Relaxed structures from a DFT study of the reaction O-H* + Hf(NMe2)4 → O-Hf(NMe2)3* + HNMe2 (first ligand exchange) on amorphous HfO2 with 6.7 OH per nm²

They can include metastable forms and reference structures, such as a clean host or a free molecule. Learned potentials proposed many of the starting structures, and made any amorphous part.

A slab (C6H31Hf29N3O63), relaxed in r2SCAN+rVV10 with the first 49 atoms held:
132
Lattice="11.0452 0 0 -0.3012 10.8186 0 0 0 35" pbc="T T F"
H 3.936 6.808 6
O 4.146 7.474 6.655
H 0.503 1.544 7.021
H 2.618 3.776 7.006
O 1.034 0.885 7.479
O 1.971 3.436 7.627
H 6.892 8.544 7.691
O 1.544 9.102 7.87
O 9.528 8.735 8.066
Hf 3.057 7.979 8.209
H 4.377 10.627 8.22
O 2.018 6.307 8.3
O 4.565 9.685 8.312
O 6.901 8.256 8.61
Hf -0.088 9.996 8.558
O 10.165 4.413 8.75
Hf 2.333 1.742 8.914
O 4.261 1.958 8.916
Hf 1.026 4.792 8.981
H 6.879 6.044 8.958
O 9.872 0.572 9.287
O 6.962 5.309 9.578
O 7.57 2.533 9.751
Hf 8.725 8.243 9.782
O 1.72 0.124 9.932
Hf 5.617 9.168 10.042
O 1.548 3.061 10.13
Hf 8.717 4.309 10.109
O 3.958 7.954 10.117
Hf 5.618 2.347 10.356
O 9.403 6.454 10.39
O 10.53 9.066 10.431
O 5.564 0.263 10.567
Hf 8.797 1.012 10.78
O 7.66 9.826 10.836
O 0.983 5.385 10.872
O 5.046 4.194 10.951
O 6.887 7.56 10.973
O 9.74 2.813 11.216
Hf 6.206 5.764 11.69
O 1.466 8.172 11.661
Hf 0.732 10.249 11.7
Hf -0.152 6.857 11.828
Hf 0.517 3.438 11.92
O 7.726 4.499 11.956
O 4.279 2.08 12.061
O 6.846 1.814 12.203
Hf 3.387 7.977 12.179
O 5.192 9.052 12.168
O 9.958 0.167 12.262
O 0.98 1.474 12.333
O 4.173 6.114 12.327
Hf 5.178 0.307 12.629
O 10.283 5.033 12.58
O 2.793 10.17 12.551
Hf 4.022 4.01 12.765
O 9.401 8.105 12.796
Hf 7.377 8.658 12.767
O 2.087 3.843 13.146
O 6.757 6.857 13.493
O 6.71 10.443 13.49
Hf 7.475 3.146 13.613
O 5.762 4.246 13.624
O 0.451 9.905 13.721
O 0.418 6.856 13.887
Hf 10.786 1.064 13.979
O -0.076 3.154 14.217
O 8.86 1.743 14.259
O 3.052 8.101 14.256
O 4.446 0.132 14.515
Hf 10.215 5.155 14.56
Hf 10.173 8.602 14.737
Hf 2.254 10.075 14.735
O 8.264 4.718 14.82
H 5.773 4.937 14.912
O 7.92 8.745 14.91
O 3.186 5.148 14.97
Hf 7.916 0.149 15.133
O 1.569 1.219 15.058
O 6.56 1.869 15.085
Hf 1.842 3.315 15.145
O 3.886 2.834 15.317
Hf 1.952 6.776 15.374
O 9.625 10.521 15.38
Hf 7.432 6.717 15.498
O 9.484 6.844 15.526
O 0.735 5.054 15.815
O 5.839 5.35 15.849
O 0.99 8.597 15.842
Hf 4.935 1.295 16.082
H 5.09 8 16.388
O 3.122 10.632 16.658
O 6.261 10.706 16.711
Hf 4.161 4.575 16.771
O 5.968 7.921 16.789
H 6.118 9.75 16.89
O 3.076 6.483 17.114
O 2.304 3.591 17.241
H 2.581 10.595 17.451
O 5.002 2.701 17.612
H 1.636 4.183 17.606
H 7.88 4.378 17.705
H 9.502 5.102 17.665
N 7.894 6.486 17.731
H 9.769 7.501 17.775
H 3.334 7.113 17.864
H 8.353 8.546 17.956
C 8.491 5.198 18.09
C 8.767 7.564 18.217
H 5.411 2.909 18.455
O 5.035 5.138 18.514
H 4.667 9.895 18.549
Hf 5.895 6.798 18.714
H 8.586 5.089 19.18
N 4.152 7.954 19.177
H 8.877 7.52 19.307
C 4.094 9.392 19.328
H 3.057 9.764 19.282
H 3.399 6.25 20.178
C 3.398 7.338 20.27
H 2.35 7.676 20.259
H 4.488 9.716 20.305
H 6.901 8.921 20.539
N 6.663 6.83 20.605
H 6.511 4.781 21.01
C 7.042 8.078 21.227
H 3.816 7.593 21.256
C 6.834 5.705 21.495
H 8.1 8.087 21.537
H 7.885 5.577 21.8
H 6.44 8.288 22.125
H 6.244 5.823 22.417

A slab (C6H31Hf29N3O63), relaxed in r2SCAN+rVV10 with the first 49 atoms held:
132
Lattice="11.0452 0 0 -0.3012 10.8186 0 0 0 35" pbc="T T F"
H 3.936 6.808 6
O 4.146 7.474 6.655
H 0.503 1.544 7.021
H 2.618 3.776 7.006
O 1.034 0.885 7.479
O 1.971 3.436 7.627
H 6.892 8.544 7.691
O 1.544 9.102 7.87
O 9.528 8.735 8.066
Hf 3.057 7.979 8.209
H 4.377 10.627 8.22
O 2.018 6.307 8.3
O 4.565 9.685 8.312
O 6.901 8.256 8.61
Hf -0.088 9.996 8.558
O 10.165 4.413 8.75
Hf 2.333 1.742 8.914
O 4.261 1.958 8.916
Hf 1.026 4.792 8.981
H 6.879 6.044 8.958
O 9.872 0.572 9.287
O 6.962 5.309 9.578
O 7.57 2.533 9.751
Hf 8.725 8.243 9.782
O 1.72 0.124 9.932
Hf 5.617 9.168 10.042
O 1.548 3.061 10.13
Hf 8.717 4.309 10.109
O 3.958 7.954 10.117
Hf 5.618 2.347 10.356
O 9.403 6.454 10.39
O 10.53 9.066 10.431
O 5.564 0.263 10.567
Hf 8.797 1.012 10.78
O 7.66 9.826 10.836
O 0.983 5.385 10.872
O 5.046 4.194 10.951
O 6.887 7.56 10.973
O 9.74 2.813 11.216
Hf 6.206 5.764 11.69
O 1.466 8.172 11.661
Hf 0.732 10.249 11.7
Hf -0.152 6.857 11.828
Hf 0.517 3.438 11.92
O 7.726 4.499 11.956
O 4.279 2.08 12.061
O 6.846 1.814 12.203
Hf 3.387 7.977 12.179
O 5.192 9.052 12.168
O 9.946 0.158 12.268
O 0.97 1.469 12.34
O 4.175 6.11 12.326
O 2.803 10.163 12.54
Hf 5.152 0.305 12.626
O 10.3 5.03 12.592
Hf 7.381 8.698 12.746
Hf 4.019 4.015 12.766
O 9.403 8.087 12.79
O 2.089 3.814 13.166
O 6.734 6.88 13.466
O 6.671 10.451 13.509
Hf 7.47 3.116 13.625
O 5.758 4.218 13.641
O 0.455 9.903 13.73
O 0.393 6.865 13.906
Hf 10.783 1.052 13.993
O -0.084 3.146 14.242
O 3.048 8.118 14.244
O 8.851 1.715 14.264
O 4.371 0.3 14.482
Hf 10.237 5.155 14.576
Hf 10.176 8.585 14.75
O 8.282 4.705 14.798
O 7.94 8.751 14.837
Hf 2.269 10.088 14.756
H 5.815 4.872 14.946
O 3.227 5.165 14.938
O 1.566 1.215 15.087
O 6.568 1.846 15.143
Hf 7.911 0.121 15.153
Hf 1.845 3.298 15.173
O 3.876 2.853 15.407
Hf 7.438 6.698 15.369
Hf 1.974 6.798 15.384
O 9.628 10.508 15.395
O 9.472 6.832 15.629
O 0.768 5.055 15.805
O 0.992 8.588 15.848
O 5.884 5.333 15.863
Hf 4.926 1.279 16.139
Hf 4.147 4.66 16.718
O 3.218 10.531 16.657
O 6.255 10.673 16.735
O 6.681 7.648 16.981
H 6.168 9.744 17.021
O 3.009 6.509 17.131
O 2.332 3.626 17.264
H 6.121 7.106 17.55
H 3.066 9.945 17.45
O 5.094 2.852 17.609
H 1.672 4.199 17.672
H 5.772 2.907 18.285
H 0.441 6.398 18.256
H 0.759 8.693 18.417
H 1.122 10.406 18.448
O 4.79 5.58 18.524
N 2.742 9.143 19.003
C 1.311 9.455 18.967
Hf 3.265 7.088 19.094
H 3.64 0.352 19.184
H 0.13 4.907 19.155
H 5.316 5.194 19.226
C 0.421 5.965 19.26
C 3.455 10.205 19.7
H 10.661 6.464 19.819
H 4.521 9.974 19.765
N 1.703 6.096 19.927
H 6.526 6.78 19.9
H 0.89 9.536 19.981
N 4.624 7.305 20.631
H 3.076 10.354 20.722
C 6.037 7.089 20.826
H 1.452 4.364 21.106
C 1.691 5.432 21.215
H 6.542 8.011 21.153
H 6.242 6.33 21.6
H 2.666 5.508 21.698
H 2.963 8.076 21.68
C 4.031 7.877 21.826
H 0.939 5.867 21.891
H 4.506 8.828 22.107
H 4.121 7.199 22.689

A slab (C6H31Hf29N3O63), relaxed in r2SCAN+rVV10 with the first 49 atoms held:
132
Lattice="11.0452 0 0 -0.3012 10.8186 0 0 0 35" pbc="T T F"
H 3.936 6.808 6
O 4.147 7.473 6.655
H 0.503 1.544 7.021
H 2.618 3.776 7.005
O 1.034 0.885 7.479
O 1.971 3.436 7.627
H 6.892 8.544 7.691
O 1.544 9.102 7.869
O 9.528 8.735 8.066
Hf 3.057 7.979 8.209
H 4.377 10.627 8.22
O 2.018 6.307 8.3
O 4.565 9.685 8.311
O 6.901 8.257 8.61
Hf -0.088 9.996 8.559
O 10.165 4.413 8.75
Hf 2.333 1.742 8.914
O 4.261 1.958 8.916
Hf 1.026 4.792 8.981
H 6.879 6.044 8.958
O 9.872 0.572 9.287
O 6.962 5.309 9.578
O 7.571 2.533 9.751
Hf 8.725 8.243 9.782
O 1.72 0.124 9.932
Hf 5.617 9.168 10.042
O 1.548 3.061 10.13
Hf 8.717 4.309 10.109
O 3.958 7.954 10.117
Hf 5.618 2.347 10.356
O 9.403 6.454 10.389
O 10.53 9.066 10.431
O 5.564 0.263 10.567
Hf 8.797 1.012 10.78
O 7.66 9.826 10.836
O 0.983 5.385 10.872
O 5.046 4.194 10.951
O 6.887 7.56 10.973
O 9.74 2.813 11.216
Hf 6.206 5.764 11.69
O 1.466 8.172 11.661
Hf 0.733 10.249 11.7
Hf -0.152 6.857 11.828
Hf 0.517 3.438 11.92
O 7.726 4.499 11.956
O 4.279 2.079 12.061
O 6.846 1.814 12.203
Hf 3.387 7.977 12.179
O 5.192 9.052 12.168
O 9.97 0.159 12.255
O 0.987 1.48 12.343
O 4.172 6.118 12.328
Hf 5.147 0.299 12.642
O 10.298 5.042 12.597
O 2.8 10.182 12.552
Hf 4.022 3.992 12.779
O 9.414 8.097 12.816
Hf 7.384 8.687 12.752
O 2.076 3.89 13.144
O 6.763 6.879 13.457
O 6.696 10.452 13.496
Hf 7.483 3.134 13.595
O 5.791 4.278 13.573
O 0.462 9.91 13.736
O 0.419 6.868 13.916
Hf 10.79 1.06 13.984
O 8.861 1.726 14.232
O -0.074 3.155 14.223
O 3.031 8.126 14.252
O 4.434 0.189 14.533
Hf 10.255 5.156 14.582
O 8.294 4.727 14.8
H 5.735 5.031 14.781
Hf 10.18 8.605 14.762
Hf 2.274 10.11 14.761
O 7.918 8.739 14.886
O 3.196 5.218 14.968
Hf 7.905 0.151 15.138
O 1.567 1.23 15.075
O 6.579 1.895 15.094
Hf 1.858 3.32 15.136
O 3.905 2.887 15.15
Hf 7.485 6.657 15.375
Hf 1.949 6.809 15.379
O 9.617 10.52 15.386
O 9.516 6.84 15.629
O 5.816 5.459 15.713
O 0.768 5.049 15.824
O 1.003 8.623 15.872
Hf 4.933 1.415 16.115
H 9.265 3.138 16.627
Hf 4.224 4.64 16.701
O 3.139 10.725 16.71
O 6.22 10.748 16.697
H 6.015 9.878 17.061
O 2.387 3.572 17.204
O 3.033 6.424 17.177
O 6.945 7.264 17.252
H 8.301 1.906 17.463
O 5.061 2.897 17.519
H 2.559 10.766 17.476
C 8.972 2.76 17.619
H 1.705 4.139 17.585
H 7.588 7.748 17.778
H 9.612 5.362 17.907
H 3.17 6.919 17.988
H 9.879 2.376 18.115
H 5.886 6.095 18.116
O 5.339 5.306 18.343
N 8.311 3.766 18.42
C 9.214 4.835 18.788
Hf 6.394 3.519 19.068
H 5.02 10.577 19.188
H 4.311 1.21 19.371
H 10.077 4.455 19.359
H 8.704 5.571 19.415
H 7.458 10.779 19.584
N 6.36 1.544 19.66
C 5.198 0.698 19.756
H 8.407 1.521 20.132
C 7.532 0.868 20.17
H 6.404 6.342 20.306
H 4.984 0.406 20.797
N 6.289 4.334 20.956
H 7.402 0.547 21.216
C 6.291 5.759 21.222
H 5.359 6.089 21.708
H 7.117 6.035 21.896
H 6.167 2.534 22.028
C 6.179 3.609 22.207
H 5.259 3.876 22.749
H 7.02 3.837 22.88
